Relaxed crystal structures

CsRbO (R-3m), relaxed in r2SCAN:
{"group": "R-3m", "cell": {"a": 4.242, "c": 36.424}, "sites": [["O", "3a", 0, 0, 0], ["O", "3b", 0, 0, 0.5], ["Cs", "6c", 0, 0, 0.374], ["Rb", "6c", 0, 0, 0.132]]}

RbKO (R-3m), relaxed in r2SCAN:
{"group": "R-3m", "cell": {"a": 4.626, "c": 22.968}, "sites": [["O", "3a", 0, 0, 0], ["O", "3b", 0, 0, 0.5], ["Rb", "6c", 0, 0, 0.3761], ["K", "6c", 0, 0, 0.1256]]}

K2I3Cl (R-3m), relaxed in r2SCAN:
{"group": "R-3m", "cell": {"a": 4.879, "c": 39.278}, "sites": [["I", "3a", 0, 0, 0], ["K", "6c", 0, 0, 0.2088], ["Cl", "3b", 0, 0, 0.5], ["I", "6c", 0, 0, 0.0742]]}

TlF2 (R-3m), relaxed in r2SCAN:
{"group": "R-3m", "cell": {"a": 4.021, "c": 21.443}, "sites": [["Tl", "3a", 0, 0, 0], ["Tl", "3b", 0, 0, 0.5], ["F", "6c", 0, 0, 0.0981], ["F", "6c", 0, 0, 0.3584]]}

TlAgF4 (R-3m), relaxed in r2SCAN:
{"group": "R-3m", "cell": {"a": 3.981, "c": 18.876}, "sites": [["Tl", "3a", 0, 0, 0], ["Ag", "3b", 0, 0, 0.5], ["F", "6c", 0, 0, 0.1115], ["F", "6c", 0, 0, 0.3623]]}

AgInF4 (R-3m), relaxed in r2SCAN:
{"group": "R-3m", "cell": {"a": 3.837, "c": 19.206}, "sites": [["In", "3a", 0, 0, 0], ["Ag", "3b", 0, 0, 0.5], ["F", "6c", 0, 0, 0.1064], ["F", "6c", 0, 0, 0.3584]]}

NaTlBr2F2 (R-3m), relaxed in r2SCAN:
{"group": "R-3m", "cell": {"a": 4.119, "c": 25.552}, "sites": [["Tl", "3a", 0, 0, 0], ["Na", "3b", 0, 0, 0.5], ["Br", "6c", 0, 0, 0.1038], ["F", "6c", 0, 0, 0.3473]]}

TlAgF4 (R-3m), relaxed in HSEsol:
{"group": "R-3m", "cell": {"a": 3.941, "c": 18.844}, "sites": [["Tl", "3a", 0, 0, 0], ["Ag", "3b", 0, 0, 0.5], ["F", "6c", 0, 0, 0.1099], ["F", "6c", 0, 0, 0.3616]]}

TlAgF4 (P21/c), relaxed in r2SCAN:
{"group": "P2_1/c", "cell": {"a": 5.755, "b": 5.6, "c": 5.676, "beta": 94.62}, "sites": [["Ag", "2a", 0, 0, 0], ["Tl", "2d", 0.5, 0, 0.5], ["F", "4e", 0.1903, 0.1641, 0.3614], ["F", "4e", 0.3514, 0.6761, 0.3069]]}

TlAgF4 (I41/a), relaxed in r2SCAN:
{"group": "I4_1/a", "origin": 2, "cell": {"a": 5.597, "c": 10.773}, "sites": [["Ag", "4a", 0, 0.25, 0.125], ["Tl", "4b", 0, 0.25, 0.625], ["F", "16f", 0.2581, 0.9739, 0.2403]]}

TlAgF4 (C2/c), relaxed in r2SCAN:
{"group": "I2/a", "cell": {"a": 5.717, "b": 10.924, "c": 5.571, "beta": 93.18}, "sites": [["Ag", "4e", 0.25, 0.12, 0], ["Tl", "4e", 0.25, 0.6342, 0], ["F", "8f", 0.9682, 0.2304, 0.2219], ["F", "8f", 0.5438, 0.486, 0.7735]]}
